Relaxed structures: C2/m Al2O3(100) on F-43m CdTe(100)

5 cells of Al2O3(100) on 4 of CdTe(100), with [011] along [001]; the film is strained by +4.1% and +0.5% in the plane and −2.6% along its normal. The learned potential PET-MAD placed the film on the substrate, for up to three pairs of terminations. DFT then relaxed up to 6 Å on each side of the interface, with the rest of the substrate held and the rest of the film rigid, and the same atoms of each slab alone.

The interface (80 Al, 28 Cd, 120 O and 28 Te atoms), relaxed in r2SCAN+rVV10:
256
Lattice="4.6152 4.6152 0 -9.2304 9.2304 0 0 0 57.6" pbc="T T F"
Te -0.323 2.311 7.194
Cd 2.305 2.304 7.158
Te -4.938 6.926 7.194
Cd -2.311 6.919 7.158
Te 0.319 6.923 7.19
Te -4.296 11.539 7.19
Cd 0 0.001 8.87
Cd -4.615 4.616 8.87
Cd 0 4.618 8.874
Cd -4.615 9.233 8.874
Te -2.309 4.63 10.52
Te 2.308 4.602 10.52
Te -6.925 9.245 10.52
Te -2.307 9.217 10.52
Cd -2.308 2.308 12.145
Cd 2.308 2.308 12.145
Cd -6.923 6.923 12.145
Cd -2.308 6.923 12.145
Te 0 2.308 13.777
Te -4.615 6.923 13.777
Te 0 6.923 13.777
Te -4.615 11.538 13.777
Cd 0 0 15.409
Cd -4.615 4.615 15.409
Cd 0 4.615 15.409
Cd -4.615 9.23 15.409
Te -2.308 4.615 17.041
Te 2.308 4.615 17.041
Te -6.923 9.23 17.041
Te -2.308 9.23 17.041
Cd -2.308 2.308 18.672
Cd 2.308 2.308 18.672
Cd -6.923 6.923 18.672
Cd -2.308 6.923 18.672
Te 0 2.308 20.304
Te -4.615 6.923 20.304
Te 0 6.923 20.304
Te -4.615 11.538 20.304
Cd 0 0 21.936
Cd -4.615 4.615 21.936
Cd 0 4.615 21.936
Cd -4.615 9.23 21.936
Te -2.293 4.599 23.548
Te -2.323 9.243 23.549
Te 2.301 4.644 23.555
Te -6.915 9.193 23.556
Cd -6.919 11.534 25.126
Cd -2.305 2.32 25.228
Cd -2.307 6.92 25.15
Cd -2.308 11.519 25.233
Te 0.058 2.024 26.841
Te -4.585 6.58 26.837
Te -0.027 7.255 26.833
Te -4.67 11.811 26.85
Cd 0.04 4.648 27.369
Cd -4.648 9.187 27.38
O -0.055 4.435 29.948
O -4.538 9.391 29.933
O 2.701 3.498 30.028
O -2.818 5.326 30.027
O -1.775 8.5 30.009
O -7.294 10.33 30.008
O -0.867 2.05 30.073
O -5.601 6.252 30.081
O 1.007 7.575 30.061
O -3.726 11.777 30.093
Al 0.93 2.72 30.227
Al 0.01 9.217 30.245
Al -5.527 11.103 30.226
Al -1.864 3.669 30.283
Al -2.731 10.151 30.284
Al -2.295 6.917 30.747
Al 3.234 5.071 30.775
Al 0.471 6.004 30.773
Al -5.062 7.829 30.775
Al -7.825 8.765 30.774
O 1.846 5.53 31.769
O -0.917 6.457 31.759
O -3.666 7.399 31.759
O -6.429 8.332 31.768
O -9.213 9.239 31.76
O 0.926 2.748 32.048
O -5.534 11.036 32.047
O -1.831 3.68 32.084
O 0.004 9.197 32.068
O -2.778 10.101 32.083
Al -0.439 3.23 33.033
Al -3.218 4.16 33.034
Al -1.367 9.692 33.032
Al -4.147 10.622 33.031
Al -6.908 11.54 33.008
Al 1.83 5.452 33.632
Al -0.939 6.378 33.629
Al -3.703 7.304 33.627
Al -6.471 8.229 33.63
Al -4.628 13.765 33.627
O 2.839 3.848 33.724
O 0.069 4.774 33.74
O -2.704 5.702 33.736
O -5.47 6.625 33.724
O -3.623 12.165 33.724
O -0.964 1.679 33.804
O 0.881 7.219 33.805
O -1.886 8.141 33.809
O -4.66 9.069 33.81
O -7.427 9.996 33.803
O 0.041 0.074 35.546
O 1.887 5.612 35.546
O -0.882 6.535 35.546
O -3.651 7.458 35.546
O -6.42 8.381 35.546
O 0.857 2.548 35.638
O -1.912 3.471 35.638
O -0.066 9.009 35.638
O -2.836 9.932 35.638
O -5.605 10.855 35.638
Al -0.912 1.855 35.706
Al 0.934 7.394 35.706
Al -1.835 8.316 35.706
Al -4.604 9.24 35.706
Al -7.374 10.163 35.706
Al 1.364 4.085 36.385
Al -1.405 5.008 36.385
Al -4.174 5.931 36.385
Al -2.328 11.469 36.385
Al -5.097 12.392 36.385
O 2.766 3.674 37.358
O -0.003 4.597 37.358
O -2.772 5.52 37.358
O -5.542 6.443 37.358
O -3.696 11.982 37.358
O -0.936 1.752 37.548
O 0.91 7.29 37.548
O -1.859 8.213 37.548
O -4.628 9.136 37.548
O -7.397 10.059 37.548
Al 0.466 1.339 38.52
Al 2.312 6.878 38.52
Al -0.458 7.801 38.52
Al -3.227 8.724 38.52
Al -5.996 9.647 38.52
Al 2.739 3.57 39.199
Al -0.03 4.493 39.199
Al -2.799 5.416 39.199
Al -5.568 6.339 39.199
Al -3.722 11.877 39.199
O 0.972 2.879 39.265
O -1.797 3.802 39.265
O -4.566 4.725 39.265
O -2.72 10.264 39.265
O -5.489 11.187 39.265
O 1.789 5.35 39.358
O -0.98 6.273 39.358
O -3.749 7.196 39.358
O -6.518 8.119 39.358
O -4.672 13.657 39.358
O 2.803 3.744 41.099
O 0.034 4.667 41.099
O -2.735 5.59 41.099
O -5.505 6.513 41.099
O -3.659 12.051 41.099
O -0.997 1.603 41.19
O 0.849 7.141 41.19
O -1.92 8.064 41.19
O -4.689 8.987 41.19
O -7.458 9.91 41.19
Al 1.849 5.525 41.258
Al -0.92 6.448 41.258
Al -3.689 7.371 41.258
Al -6.458 8.294 41.258
Al -4.612 13.832 41.258
Al -0.489 3.139 41.937
Al -3.259 4.062 41.937
Al -1.413 9.601 41.937
Al -4.182 10.524 41.937
Al -6.951 11.447 41.937
O 0.912 2.729 42.91
O -1.857 3.652 42.91
O -0.011 9.19 42.91
O -2.78 10.113 42.91
O -5.549 11.036 42.91
O 1.826 5.422 43.1
O -0.943 6.345 43.1
O -3.712 7.268 43.1
O -6.481 8.191 43.1
O -4.635 13.729 43.1
Al 3.227 5.009 44.073
Al 0.458 5.932 44.073
Al -2.311 6.855 44.073
Al -5.08 7.778 44.073
Al -7.849 8.701 44.073
O -0.882 1.934 44.818
Al 0.886 2.624 44.751
Al -1.883 3.548 44.751
O 0.964 7.472 44.818
O -1.805 8.395 44.818
Al -0.037 9.086 44.751
O -4.574 9.318 44.818
Al -2.806 10.009 44.751
O -7.343 10.241 44.818
Al -5.575 10.932 44.751
O 2.705 3.481 44.91
O -0.064 4.404 44.91
O -2.833 5.327 44.91
O -5.603 6.25 44.91
O -3.757 11.789 44.91
O 0.942 2.791 46.644
O -1.827 3.714 46.644
O -4.596 4.638 46.644
O -2.75 10.176 46.644
O -5.519 11.099 46.644
O 1.755 5.238 46.717
O -1.014 6.161 46.717
O -3.784 7.084 46.717
O -6.553 8.007 46.717
O -4.707 13.546 46.717
Al 2.759 3.635 46.833
Al -0.01 4.559 46.833
Al -2.78 5.481 46.833
Al -5.549 6.405 46.833
Al -3.703 11.943 46.833
Al 0.423 1.242 47.425
Al 2.269 6.78 47.425
Al -0.501 7.703 47.425
Al -3.27 8.626 47.425
Al -6.039 9.549 47.425
O -0.951 1.736 48.384
O 0.895 7.274 48.384
O -1.874 8.197 48.384
O -4.643 9.12 48.384
O -7.412 10.043 48.384
O 2.727 3.546 48.699
O -0.042 4.47 48.699
O -2.811 5.393 48.699
O -5.58 6.316 48.699
O -3.734 11.854 48.699
Al 1.347 4.019 49.7
Al -1.423 4.942 49.7
Al -4.192 5.866 49.7
Al -2.346 11.404 49.7
Al -5.115 12.327 49.7
Al -0.958 1.719 50.195
Al 0.888 7.258 50.195
Al -1.881 8.181 50.195
Al -4.65 9.104 50.195
Al -7.419 10.027 50.195
O 0.029 0.069 50.436
O 1.875 5.607 50.436
O -0.894 6.53 50.436
O -3.663 7.453 50.436
O -6.432 8.376 50.436
O 0.82 2.44 50.452
O -1.949 3.363 50.452
O -0.103 8.901 50.452
O -2.872 9.824 50.452
O -5.642 10.747 50.452

The strained slab of C2/m Al2O3(100) alone (80 Al and 120 O atoms), relaxed in r2SCAN+rVV10:
200
Lattice="4.6152 4.6152 0 -9.2304 9.2304 0 0 0 33.6" pbc="T T F"
O -0.846 2.034 6.58
O 2.716 3.487 6.599
O -0.054 4.41 6.599
O -2.824 5.333 6.599
O -5.592 6.256 6.599
O 1 7.572 6.58
O -1.769 8.495 6.58
O -4.538 9.418 6.58
O -7.307 10.342 6.58
O -3.746 11.795 6.598
Al 0.934 2.757 6.834
Al -1.836 3.68 6.834
Al 0.01 9.218 6.834
Al -2.759 10.141 6.834
Al -5.527 11.064 6.834
Al 3.243 5.072 7.332
Al 0.474 5.995 7.332
Al -2.295 6.918 7.332
Al -5.064 7.841 7.332
Al -7.833 8.764 7.332
O 1.863 5.546 8.332
O -0.906 6.469 8.332
O -3.676 7.392 8.332
O -6.444 8.315 8.332
O -9.214 9.238 8.332
O 0.927 2.737 8.644
O -1.842 3.66 8.644
O 0.004 9.199 8.644
O -2.765 10.122 8.644
O -5.534 11.045 8.644
Al -0.445 3.235 9.604
Al -3.215 4.157 9.604
Al -1.369 9.696 9.604
Al -4.138 10.619 9.604
Al -6.907 11.542 9.604
Al 1.834 5.457 10.197
Al -0.936 6.38 10.197
Al -3.705 7.303 10.197
Al -6.474 8.226 10.197
Al -4.628 13.765 10.197
O 2.838 3.855 10.304
O 0.069 4.778 10.305
O -2.7 5.701 10.305
O -5.469 6.624 10.304
O -3.623 12.162 10.305
O -0.965 1.683 10.38
O 0.881 7.221 10.38
O -1.888 8.144 10.38
O -4.657 9.067 10.38
O -7.426 9.99 10.38
O 0.041 0.074 12.119
O 1.888 5.612 12.119
O -0.882 6.535 12.119
O -3.651 7.458 12.119
O -6.42 8.381 12.119
O 0.857 2.548 12.21
O -1.912 3.471 12.21
O -0.066 9.009 12.21
O -2.835 9.932 12.21
O -5.604 10.855 12.21
Al -0.912 1.855 12.278
Al 0.934 7.393 12.278
Al -1.835 8.316 12.278
Al -4.604 9.239 12.278
Al -7.373 10.162 12.278
Al 1.364 4.085 12.957
Al -1.405 5.008 12.957
Al -4.174 5.931 12.957
Al -2.328 11.469 12.957
Al -5.097 12.392 12.957
O 2.766 3.674 13.93
O -0.003 4.597 13.93
O -2.772 5.52 13.93
O -5.541 6.443 13.93
O -3.695 11.981 13.93
O -0.935 1.752 14.12
O 0.911 7.29 14.12
O -1.858 8.213 14.12
O -4.628 9.136 14.12
O -7.397 10.059 14.12
Al 0.466 1.339 15.093
Al 2.312 6.878 15.093
Al -0.457 7.801 15.093
Al -3.226 8.723 15.093
Al -5.995 9.647 15.093
O 0.972 2.879 15.838
Al 2.74 3.57 15.771
O -1.797 3.802 15.838
Al -0.029 4.493 15.771
O -4.566 4.725 15.838
Al -2.799 5.416 15.771
Al -5.568 6.339 15.771
O -2.72 10.263 15.838
O -5.489 11.186 15.838
Al -3.722 11.877 15.771
O 1.79 5.349 15.93
O -0.98 6.272 15.93
O -3.749 7.196 15.93
O -6.518 8.119 15.93
O -4.672 13.657 15.93
O 2.803 3.743 17.671
O 0.034 4.666 17.671
O -2.735 5.59 17.671
O -5.504 6.513 17.671
O -3.658 12.051 17.671
O -0.997 1.602 17.763
Al 1.85 5.525 17.831
Al -0.92 6.448 17.831
O 0.849 7.141 17.763
Al -3.689 7.371 17.831
O -1.92 8.063 17.763
Al -6.458 8.294 17.831
O -4.689 8.987 17.763
O -7.458 9.91 17.763
Al -4.612 13.832 17.831
Al -0.489 3.139 18.51
Al -3.258 4.062 18.51
Al -1.412 9.6 18.51
Al -4.181 10.523 18.51
Al -6.95 11.446 18.51
O 0.912 2.728 19.482
O -1.857 3.651 19.482
O -0.011 9.19 19.482
O -2.78 10.113 19.482
O -5.549 11.036 19.482
O 1.826 5.421 19.672
O -0.943 6.345 19.672
O -3.712 7.268 19.672
O -6.481 8.191 19.672
O -4.635 13.729 19.672
Al 3.228 5.009 20.645
Al 0.458 5.932 20.645
Al -2.311 6.855 20.645
Al -5.08 7.778 20.645
Al -7.849 8.701 20.645
Al 0.886 2.624 21.324
Al -1.883 3.547 21.324
Al -0.037 9.086 21.324
Al -2.806 10.009 21.324
Al -5.575 10.932 21.324
O -0.881 1.933 21.39
O 0.965 7.472 21.39
O -1.804 8.395 21.39
O -4.574 9.318 21.39
O -7.343 10.241 21.39
O 2.705 3.481 21.483
O -0.064 4.404 21.483
O -2.833 5.327 21.483
O -5.602 6.25 21.483
O -3.756 11.788 21.483
O 0.942 2.791 23.217
O -1.827 3.714 23.217
O -4.596 4.637 23.217
O -2.75 10.175 23.217
O -5.519 11.098 23.217
O 1.755 5.238 23.289
O -1.014 6.161 23.289
O -3.783 7.084 23.289
O -6.552 8.007 23.289
O -4.706 13.545 23.289
Al 2.759 3.635 23.405
Al -0.01 4.558 23.405
Al -2.779 5.481 23.405
Al -5.548 6.404 23.405
Al -3.702 11.943 23.405
Al 0.423 1.242 23.998
Al 2.269 6.78 23.998
Al -0.5 7.703 23.998
Al -3.269 8.626 23.998
Al -6.038 9.549 23.998
O -0.951 1.736 24.956
O 0.895 7.274 24.956
O -1.874 8.197 24.956
O -4.643 9.12 24.956
O -7.412 10.043 24.956
O 2.727 3.546 25.272
O -0.042 4.469 25.272
O -2.811 5.392 25.272
O -5.58 6.315 25.272
O -3.734 11.854 25.272
Al 1.347 4.019 26.272
Al -1.422 4.942 26.272
Al -4.191 5.865 26.272
Al -2.345 11.404 26.272
Al -5.114 12.327 26.272
Al -0.958 1.719 26.767
Al 0.888 7.257 26.767
Al -1.881 8.18 26.767
Al -4.65 9.103 26.767
Al -7.419 10.026 26.767
O 0.03 0.069 27.008
O 0.82 2.439 27.025
O -1.949 3.362 27.025
O 1.876 5.607 27.008
O -0.893 6.53 27.008
O -3.662 7.453 27.008
O -6.432 8.376 27.008
O -0.103 8.901 27.025
O -2.872 9.824 27.025
O -5.641 10.747 27.025

The interface (80 Al, 28 Cd, 120 O and 28 Te atoms), relaxed in r2SCAN+rVV10:
256
Lattice="4.6152 4.6152 0 -9.2304 9.2304 0 0 0 60.48" pbc="T T F"
Te -0.024 2.299 6.944
Te -4.64 6.915 6.944
Cd 0.002 0.595 9.014
Cd 0.013 4.02 9.005
Cd -4.614 5.21 9.014
Cd -4.602 8.635 9.005
Te -2.304 4.622 10.528
Te 2.309 4.622 10.54
Te -6.919 9.237 10.528
Te -2.306 9.238 10.54
Cd -2.283 6.926 12.184
Cd 2.286 6.935 12.186
Cd -6.899 11.541 12.184
Cd -2.329 11.551 12.186
Te 0 2.308 13.806
Te -4.615 6.923 13.806
Te 0 6.923 13.806
Te -4.615 11.538 13.806
Cd 0 0 15.438
Cd -4.615 4.615 15.438
Cd 0 4.615 15.438
Cd -4.615 9.23 15.438
Te -2.308 4.615 17.069
Te 2.308 4.615 17.069
Te -6.923 9.23 17.069
Te -2.308 9.23 17.069
Cd -2.308 2.308 18.701
Cd 2.308 2.308 18.701
Cd -6.923 6.923 18.701
Cd -2.308 6.923 18.701
Te 0 2.308 20.333
Te -4.615 6.923 20.333
Te 0 6.923 20.333
Te -4.615 11.538 20.333
Cd 0 0 21.965
Cd -4.615 4.615 21.965
Cd 0 4.615 21.965
Cd -4.615 9.23 21.965
Te -2.308 4.615 23.596
Te 2.308 4.615 23.596
Te -6.923 9.23 23.596
Te -2.308 9.23 23.596
Cd 2.296 2.337 25.24
Cd 2.289 6.916 25.197
Cd -2.304 6.952 25.239
Cd -2.336 11.531 25.192
Te -4.655 6.81 26.82
Te -0.04 2.179 26.851
Te 0.018 6.79 26.864
Te -4.608 11.418 26.854
Cd -4.061 4.441 28.367
Cd -0.616 4.396 28.401
Cd -8.639 9.04 28.397
Cd -5.221 9.033 28.383
Te -2.343 5.268 30.257
Te -6.921 9.696 30.337
O 1.233 1.937 33.117
O -1.522 2.844 33.103
O 2.029 4.311 33.111
O -0.723 5.234 33.136
O -3.531 6.165 33.135
O -6.284 7.07 33.13
O 0.294 8.393 33.1
O -2.466 9.315 33.091
O -5.221 10.244 33.112
O -4.44 12.618 33.121
Al -2.527 4.489 33.303
Al 0.245 3.58 33.363
Al -5.301 5.422 33.363
Al -3.446 10.967 33.361
Al -6.215 11.895 33.361
Al 2.556 5.893 33.856
Al -0.215 6.821 33.864
Al -2.989 7.744 33.86
Al -5.756 8.659 33.852
Al -8.523 9.585 33.859
O -0.674 0.824 34.857
O 1.178 6.37 34.856
O -1.599 7.297 34.855
O -4.369 8.22 34.856
O -7.134 9.135 34.853
O -2.534 4.479 35.135
O 0.241 3.559 35.168
O -5.309 5.401 35.168
O -3.455 10.945 35.17
O -6.226 11.87 35.169
Al 1.633 3.135 36.133
Al -1.143 4.059 36.109
Al -3.9 4.976 36.109
Al -2.06 10.517 36.133
Al -4.829 11.441 36.128
Al -0.704 0.742 36.721
Al 1.143 6.281 36.72
Al -1.628 7.202 36.719
Al -4.396 8.124 36.72
Al -7.164 9.049 36.72
O 2.148 4.679 36.829
O -0.625 5.6 36.817
O -3.391 6.519 36.818
O -6.16 7.447 36.828
O -4.313 12.985 36.827
O 1.114 1.581 36.902
O -1.656 2.509 36.898
O 0.193 8.044 36.898
O -2.581 8.964 36.903
O -5.349 9.89 36.902
O -0.65 0.897 38.64
O 1.196 6.435 38.64
O -1.573 7.358 38.64
O -4.342 8.281 38.64
O -7.111 9.204 38.64
O 0.166 3.371 38.731
O -2.603 4.294 38.731
O -0.757 9.832 38.731
O -3.526 10.755 38.731
O -6.295 11.678 38.731
Al 1.166 1.755 38.799
Al -1.603 2.678 38.799
Al 0.243 8.216 38.799
Al -2.526 9.139 38.799
Al -5.295 10.062 38.799
Al 3.442 3.984 39.478
Al 0.673 4.907 39.478
Al -2.096 5.83 39.478
Al -4.865 6.754 39.478
Al -7.634 7.677 39.478
O 2.075 4.497 40.451
O -0.694 5.42 40.451
O -3.463 6.343 40.451
O -6.232 7.266 40.451
O -4.386 12.804 40.451
O 1.143 1.652 40.641
O -1.626 2.575 40.641
O 0.22 8.113 40.641
O -2.55 9.036 40.641
O -5.319 9.959 40.641
Al -0.225 2.162 41.614
Al -2.994 3.085 41.614
Al -1.148 8.623 41.614
Al -3.917 9.547 41.614
Al -6.687 10.47 41.614
Al 2.049 4.393 42.292
Al -0.72 5.316 42.292
Al -3.49 6.239 42.292
Al -6.259 7.162 42.292
Al -4.413 12.7 42.292
O 0.281 3.702 42.359
O -2.488 4.625 42.359
O -5.257 5.548 42.359
O -3.411 11.086 42.359
O -6.18 12.009 42.359
O 3.868 5.249 42.451
O 1.098 6.173 42.451
O -1.671 7.096 42.451
O -4.44 8.018 42.451
O -7.209 8.942 42.451
O 2.112 4.566 44.192
O -0.657 5.489 44.192
O -3.426 6.413 44.192
O -6.195 7.336 44.192
O -4.349 12.874 44.192
O 1.081 1.502 44.284
O -1.688 2.425 44.284
O 0.158 7.963 44.284
O -2.611 8.886 44.284
O -5.38 9.81 44.284
Al -0.688 0.809 44.352
Al 1.158 6.348 44.352
Al -1.611 7.271 44.352
Al -4.38 8.194 44.352
Al -7.149 9.117 44.352
Al 1.589 3.039 45.031
Al -1.18 3.962 45.031
Al -3.949 4.885 45.031
Al -2.103 10.423 45.031
Al -4.872 11.346 45.031
O 0.221 3.551 46.003
O -2.548 4.474 46.003
O -5.317 5.397 46.003
O -3.471 10.936 46.003
O -6.24 11.859 46.003
O 3.904 5.321 46.193
O 1.135 6.245 46.193
O -1.634 7.168 46.193
O -4.403 8.091 46.193
O -7.172 9.014 46.193
Al 2.536 5.832 47.166
Al -0.233 6.755 47.166
Al -3.002 7.678 47.166
Al -5.771 8.601 47.166
Al -8.54 9.524 47.166
Al 0.195 3.447 47.844
Al -2.574 4.37 47.844
Al -0.728 9.909 47.844
Al -3.497 10.832 47.844
Al -6.266 11.755 47.844
O 1.197 1.833 47.911
O -1.572 2.756 47.911
O 0.274 8.295 47.911
O -2.495 9.218 47.911
O -5.265 10.141 47.911
O 2.014 4.304 48.004
O -0.755 5.227 48.004
O -3.524 6.15 48.004
O -6.293 7.073 48.004
O -4.447 12.611 48.004
O 0.251 3.614 49.738
O -2.518 4.537 49.738
O -5.287 5.46 49.738
O -3.441 10.998 49.738
O -6.21 11.921 49.738
O 3.833 5.138 49.81
O 1.064 6.061 49.81
O -1.705 6.984 49.81
O -4.474 7.907 49.81
O -7.243 8.83 49.81
Al 2.068 4.458 49.926
Al -0.701 5.381 49.926
Al -3.47 6.304 49.926
Al -6.239 7.227 49.926
Al -4.393 12.765 49.926
Al -0.268 2.065 50.519
Al 1.578 7.603 50.519
Al -1.191 8.526 50.519
Al -3.96 9.449 50.519
Al -6.729 10.372 50.519
O 1.127 1.636 51.477
O -1.642 2.559 51.477
O 0.204 8.097 51.477
O -2.565 9.02 51.477
O -5.334 9.943 51.477
O 2.036 4.369 51.793
O -0.733 5.292 51.793
O -3.502 6.215 51.793
O -6.271 7.138 51.793
O -4.425 12.677 51.793
Al 3.425 3.919 52.793
Al 0.656 4.842 52.793
Al -2.113 5.765 52.793
Al -4.882 6.688 52.793
Al -3.036 12.227 52.793
Al 1.12 1.619 53.288
Al -1.649 2.542 53.288
Al 0.197 8.08 53.288
Al -2.572 9.003 53.288
Al -5.341 9.926 53.288
O -0.661 0.891 53.529
O 0.129 3.262 53.545
O -2.64 4.186 53.545
O 1.185 6.43 53.529
O -1.584 7.353 53.529
O -4.354 8.276 53.529
O -7.123 9.199 53.529
O -0.794 9.724 53.545
O -3.563 10.647 53.545
O -6.332 11.57 53.545
